Relaxed crystal structures

Mn4Rh4C (P4/mmm), relaxed in PBE:
{"group": "P4/mmm", "cell": {"a": 3.94, "c": 7.339}, "sites": [["C", "1a", 0, 0, 0], ["Mn", "2f", 0, 0.5, 0], ["Mn", "2e", 0, 0.5, 0.5], ["Rh", "2g", 0, 0, 0.2722], ["Rh", "2h", 0.5, 0.5, 0.2619]]}
